Relaxed surfaces of BaNi2Zn9 (I41/amd)

Miller indices refer to the conventional cell with roughly a = 10.6 Å, c = 7.0 Å. A slab's termination, or an adsorbate's site, needn't be the most stable one. Unless it was free, the lattice is the bulk crystal's, which may come from another functional.

A (110) slab (8 Ba, 16 Ni and 72 Zn atoms), relaxed in RPBE:
96
Lattice="7.0425 0 0 0 15.2726 0 0 0 31.0726" pbc="T T F"
Ba 0.88 13.364 7.85
Zn 4.402 13.364 8.302
Zn 5.58 0.615 8.58
Zn 3.223 10.84 8.58
Zn 6.604 3.063 8.789
Zn 2.199 8.392 8.789
Zn 1.42 1.257 9.148
Zn 0.341 10.198 9.148
Zn 3.783 2.469 9.239
Zn 5.02 8.986 9.239
Ni 5.336 11.49 9.771
Ni 3.468 15.237 9.771
Ni 1.686 3.63 10.054
Ni 0.075 7.824 10.054
Zn 6.707 5.213 10.245
Zn 2.096 6.241 10.245
Zn 3.09 12.705 10.505
Zn 5.713 14.022 10.505
Zn 3.889 4.467 10.98
Zn 4.914 6.988 10.98
Zn 0.4 12.048 11.082
Zn 1.361 14.679 11.082
Zn 2.57 1.909 11.834
Ba 6.134 1.934 11.797
Ba 2.669 9.52 11.797
Zn 6.233 9.545 11.834
Zn 4.934 12.046 12.309
Zn 3.87 14.681 12.309
Zn 1.361 4.456 12.411
Zn 0.4 6.998 12.411
Zn 5.629 5.129 13.009
Zn 3.174 6.325 13.009
Zn 2.12 12.742 13.042
Zn 6.683 13.985 13.042
Ni 1.76 0.009 13.602
Ni 3.528 3.801 13.59
Ni 5.275 7.653 13.59
Ni 0.001 11.445 13.602
Zn 3.88 1.28 14.243
Zn 4.923 10.174 14.243
Zn 1.39 2.538 14.28
Zn 0.371 8.916 14.28
Zn 6.696 0.58 14.938
Zn 5.64 3.249 14.929
Zn 3.163 8.205 14.929
Zn 2.107 10.875 14.938
Zn 4.402 5.727 15.542
Zn 0.88 13.364 15.531
Ba 4.402 13.364 15.499
Ba 0.88 5.727 15.574
Zn 2.119 0.569 16.144
Zn 3.174 3.238 16.135
Zn 5.629 8.216 16.135
Zn 6.684 10.886 16.144
Zn 4.911 1.28 16.793
Zn 0.359 2.538 16.83
Zn 1.402 8.917 16.83
Zn 3.892 10.175 16.793
Ni 0.007 0.017 17.483
Ni 5.281 3.809 17.47
Ni 3.522 7.646 17.47
Ni 1.753 11.438 17.483
Zn 3.162 5.106 18.031
Zn 5.641 6.348 18.031
Zn 6.695 12.766 18.063
Zn 2.108 13.961 18.063
Zn 3.921 12.092 18.661
Zn 4.882 14.635 18.661
Zn 0.348 4.409 18.763
Zn 1.412 7.045 18.763
Zn 6.092 1.909 19.238
Zn 2.711 9.546 19.238
Ba 2.613 1.884 19.275
Ba 6.191 9.57 19.275
Zn 4.882 4.412 19.99
Zn 3.921 7.043 19.99
Zn 1.393 12.103 20.093
Zn 0.368 14.624 20.093
Zn 2.191 5.069 20.568
Zn 6.612 6.386 20.568
Zn 5.617 12.849 20.827
Zn 3.186 13.878 20.827
Ni 5.207 0.188 21.019
Ni 3.596 11.267 21.019
Ni 6.989 3.854 21.301
Ni 1.814 7.601 21.301
Zn 0.262 1.349 21.833
Zn 1.499 10.105 21.833
Zn 4.941 2.561 21.925
Zn 3.862 8.893 21.925
Zn 3.083 0.756 22.283
Zn 5.72 10.699 22.283
Zn 2.059 3.204 22.492
Zn 6.744 8.251 22.492
Zn 0.88 5.727 22.77
Ba 4.402 5.727 23.223

A (110) slab with H added as an adsorbate (8 Ba, 1 H, 16 Ni and 72 Zn atoms), relaxed in RPBE with the first 50 atoms held:
97
Lattice="7.0425 0 0 0 15.2726 0 0 0 31.0726" pbc="T T F"
Ba 0.88 13.364 6.6
Zn 4.402 13.364 7.052
Zn 5.58 0.615 7.33
Zn 3.223 10.84 7.33
Zn 6.604 3.063 7.539
Zn 2.199 8.392 7.539
Zn 1.42 1.257 7.898
Zn 0.341 10.198 7.898
Zn 3.783 2.469 7.989
Zn 5.02 8.986 7.989
Ni 5.336 11.49 8.521
Ni 3.468 15.237 8.521
Ni 1.686 3.63 8.804
Ni 0.075 7.824 8.804
Zn 6.707 5.213 8.995
Zn 2.096 6.241 8.995
Zn 3.09 12.705 9.255
Zn 5.713 14.022 9.255
Zn 3.889 4.467 9.73
Zn 4.914 6.988 9.73
Zn 0.4 12.048 9.832
Zn 1.361 14.679 9.832
Ba 6.134 1.934 10.547
Ba 2.669 9.52 10.547
Zn 2.57 1.909 10.584
Zn 6.233 9.545 10.584
Zn 4.934 12.046 11.059
Zn 3.87 14.681 11.059
Zn 1.361 4.456 11.161
Zn 0.4 6.998 11.161
Zn 5.629 5.129 11.759
Zn 3.174 6.325 11.759
Zn 2.12 12.742 11.792
Zn 6.683 13.985 11.792
Ni 3.528 3.801 12.34
Ni 5.275 7.653 12.34
Ni 1.76 0.009 12.352
Ni 0.001 11.445 12.352
Zn 3.88 1.28 12.993
Zn 1.39 2.538 13.03
Zn 0.371 8.916 13.03
Zn 4.923 10.174 12.993
Zn 6.696 0.58 13.688
Zn 5.64 3.249 13.679
Zn 3.163 8.205 13.679
Zn 2.107 10.875 13.688
Ba 4.402 13.364 14.249
Ba 0.88 5.727 14.324
Zn 4.402 5.727 14.292
Zn 0.88 13.364 14.281
Zn 2.126 0.574 14.893
Zn 3.174 3.238 14.888
Zn 5.631 8.212 14.888
Zn 6.685 10.875 14.899
Zn 4.909 1.281 15.535
Zn 3.899 10.17 15.538
Zn 0.36 2.536 15.578
Zn 1.404 8.908 15.596
Ni 0.003 0.007 16.212
Ni 5.283 3.807 16.219
Ni 3.525 7.64 16.215
Ni 1.761 11.423 16.233
Zn 3.165 5.105 16.788
Zn 5.643 6.343 16.794
Zn 6.692 12.751 16.802
Zn 2.109 13.964 16.795
Zn 3.927 12.092 17.401
Zn 4.877 14.627 17.391
Zn 0.349 4.4 17.515
Zn 1.434 7.055 17.577
Ba 2.621 1.873 18.024
Zn 6.102 1.899 17.986
Zn 2.736 9.537 17.984
Ba 6.184 9.553 18.045
Zn 4.882 4.411 18.744
Zn 3.903 7.027 18.73
Zn 1.389 12.113 18.805
Zn 0.355 14.61 18.81
Zn 2.176 5.043 19.329
Zn 6.631 6.363 19.338
Zn 5.612 12.828 19.554
Zn 3.189 13.845 19.581
Ni 5.201 0.159 19.758
Ni 3.56 11.244 19.752
Ni 6.975 3.775 20.019
Ni 1.797 7.539 20.258
Zn 0.26 1.296 20.578
Zn 1.435 10.142 20.564
Zn 4.922 2.528 20.667
Zn 3.866 8.915 20.67
Zn 3.071 0.716 21.027
Zn 5.677 10.717 21.038
Zn 2.052 3.146 21.239
Zn 6.629 8.246 21.237
Zn 0.787 5.57 21.553
H 2.677 7.799 21.569
Ba 4.334 5.7 21.965

A (110) slab with H added as an adsorbate (8 Ba, 1 H, 16 Ni and 72 Zn atoms), relaxed in RPBE with the first 50 atoms held:
97
Lattice="7.0425 0 0 0 15.2726 0 0 0 31.0726" pbc="T T F"
Ba 0.88 13.364 6.6
Zn 4.402 13.364 7.052
Zn 5.58 0.615 7.33
Zn 3.223 10.84 7.33
Zn 6.604 3.063 7.539
Zn 2.199 8.392 7.539
Zn 1.42 1.257 7.898
Zn 0.341 10.198 7.898
Zn 3.783 2.469 7.989
Zn 5.02 8.986 7.989
Ni 5.336 11.49 8.521
Ni 3.468 15.237 8.521
Ni 1.686 3.63 8.804
Ni 0.075 7.824 8.804
Zn 6.707 5.213 8.995
Zn 2.096 6.241 8.995
Zn 3.09 12.705 9.255
Zn 5.713 14.022 9.255
Zn 3.889 4.467 9.73
Zn 4.914 6.988 9.73
Zn 0.4 12.048 9.832
Zn 1.361 14.679 9.832
Ba 6.134 1.934 10.547
Ba 2.669 9.52 10.547
Zn 2.57 1.909 10.584
Zn 6.233 9.545 10.584
Zn 4.934 12.046 11.059
Zn 3.87 14.681 11.059
Zn 1.361 4.456 11.161
Zn 0.4 6.998 11.161
Zn 5.629 5.129 11.759
Zn 3.174 6.325 11.759
Zn 2.12 12.742 11.792
Zn 6.683 13.985 11.792
Ni 3.528 3.801 12.34
Ni 5.275 7.653 12.34
Ni 1.76 0.009 12.352
Ni 0.001 11.445 12.352
Zn 3.88 1.28 12.993
Zn 1.39 2.538 13.03
Zn 0.371 8.916 13.03
Zn 4.923 10.174 12.993
Zn 6.696 0.58 13.688
Zn 5.64 3.249 13.679
Zn 3.163 8.205 13.679
Zn 2.107 10.875 13.688
Ba 4.402 13.364 14.249
Ba 0.88 5.727 14.324
Zn 4.402 5.727 14.292
Zn 0.88 13.364 14.281
Zn 2.126 0.574 14.892
Zn 3.179 3.227 14.887
Zn 5.63 8.218 14.885
Zn 6.674 10.883 14.896
Zn 3.894 10.178 15.539
Zn 4.913 1.27 15.568
Zn 0.35 2.519 15.586
Zn 1.397 8.917 15.577
Ni 0.014 0.009 16.212
Ni 5.283 3.796 16.22
Ni 3.519 7.637 16.208
Ni 1.748 11.435 16.224
Zn 3.156 5.099 16.775
Zn 5.638 6.343 16.769
Zn 6.681 12.759 16.803
Zn 2.117 13.958 16.794
Zn 3.923 12.106 17.395
Zn 0.35 4.401 17.495
Zn 1.41 7.038 17.505
Zn 4.914 14.658 17.501
Ba 2.608 1.873 18.041
Zn 2.701 9.548 17.972
Ba 6.179 9.565 18.026
Zn 6.114 1.898 18.05
Zn 4.881 4.421 18.721
Zn 3.907 7.029 18.729
Zn 1.394 12.104 18.835
Zn 0.374 14.62 18.774
Zn 2.177 5.05 19.31
Zn 6.605 6.367 19.304
Zn 5.636 12.816 19.572
Zn 3.201 13.881 19.566
Ni 3.597 11.266 19.759
Ni 5.251 0.144 19.945
Ni 6.966 3.793 20.002
Ni 1.805 7.581 20.041
Zn 1.491 10.096 20.569
Zn 0.278 1.313 20.662
Zn 4.886 2.587 20.682
Zn 3.843 8.886 20.652
Zn 3.039 0.738 21.037
Zn 5.711 10.668 21.042
Zn 2.024 3.187 21.236
Zn 6.745 8.227 21.235
H 6.009 0.224 21.333
Zn 0.841 5.681 21.496
Ba 4.361 5.73 21.962

A (101) slab (8 Ba, 16 Ni and 72 Zn atoms), relaxed in RPBE:
96
Lattice="8.4091 0 0 -2.949 16.5576 0 0 0 27.5981" pbc="T T F"
Ni 5.792 5.716 8.388
Ba 2.92 8.138 8.386
Ba 1.347 16.462 8.43
Zn 5.179 3.375 8.511
Zn -0.416 6.7 8.534
Zn 3.773 11.64 8.527
Zn -1.859 14.957 8.521
Zn 0.998 0.901 9.405
Zn 2.696 2.868 9.416
Zn -0.317 9.238 9.416
Zn 1.312 11.252 9.405
Zn 6.962 1.797 9.817
Zn 1.363 5.187 9.836
Zn 5.602 10.224 9.795
Zn -0.08 13.455 9.789
Zn 5.892 7.55 9.948
Zn 2.667 13.646 9.911
Zn 4.375 15.651 9.895
Zn 7.172 4.497 10.048
Zn 4.031 5.298 9.966
Zn 5.625 12.933 10.221
Ni 4.829 2.82 10.916
Ni 0.672 2.928 10.924
Ni 0.082 7.183 10.924
Ni -0.743 11.225 10.918
Ni 3.481 11.267 10.934
Ni -1.553 15.303 10.931
Zn 2.79 1.111 11.639
Zn 1.444 9.441 11.611
Zn 5.557 0.522 11.721
Zn 2.484 6.822 11.702
Zn 4.153 8.868 11.674
Zn 0.904 15.093 11.696
Zn 0.015 0.615 11.964
Zn 2.841 3.982 11.974
Zn -1.419 8.922 11.966
Zn 1.396 12.284 11.963
Zn 7.029 2.873 12.386
Zn 0.389 4.977 12.396
Zn 5.611 11.168 12.431
Zn -1.072 13.235 12.426
Ba 5.606 5.886 12.961
Ba 4.079 14.179 13.005
Zn 4.552 2.541 13.423
Zn 0.322 7.475 13.412
Zn 3.11 10.817 13.415
Zn -1.209 15.756 13.429
Ni 4.163 0.003 13.807
Ni 2.771 8.276 13.791
Zn 6.613 0.804 14.186
Zn 2.383 5.738 14.175
Zn 5.195 9.08 14.169
Zn 0.875 14.019 14.183
Ba 1.328 2.393 14.637
Ba -0.094 10.658 14.593
Zn 6.546 3.302 15.202
Zn -0.094 5.405 15.212
Zn 5.058 11.601 15.172
Zn -1.625 13.669 15.167
Zn 4.093 4.296 15.624
Zn 6.919 7.664 15.634
Zn 2.589 12.552 15.636
Zn 5.404 15.914 15.632
Zn 4.451 1.457 15.896
Zn 1.378 7.757 15.877
Zn 3.081 9.743 15.902
Zn -0.167 15.968 15.924
Zn 4.145 7.167 15.959
Zn 2.542 15.395 15.987
Ni 6.852 1.096 16.674
Ni 6.262 5.351 16.674
Ni 2.105 5.459 16.682
Ni 5.539 9.534 16.667
Ni 0.505 13.569 16.664
Ni 4.728 13.612 16.68
Zn -1.64 11.904 17.377
Zn -0.237 3.781 17.55
Zn 2.904 2.981 17.632
Zn 1.042 0.729 17.65
Zn -0.389 9.186 17.703
Zn 1.319 11.19 17.687
Zn 5.572 3.092 17.762
Zn -0.028 6.482 17.781
Zn 4.066 11.381 17.809
Zn -1.616 14.613 17.803
Zn 4.238 5.411 18.182
Zn 5.936 7.377 18.193
Zn 2.674 13.585 18.193
Zn 4.302 15.598 18.183
Zn 7.351 1.579 19.065
Zn 1.755 4.904 19.087
Zn 5.844 9.879 19.077
Zn 0.212 13.196 19.071
Ba 4.015 0.141 19.212
Ni 1.143 2.563 19.21
Ba 2.638 8.374 19.168
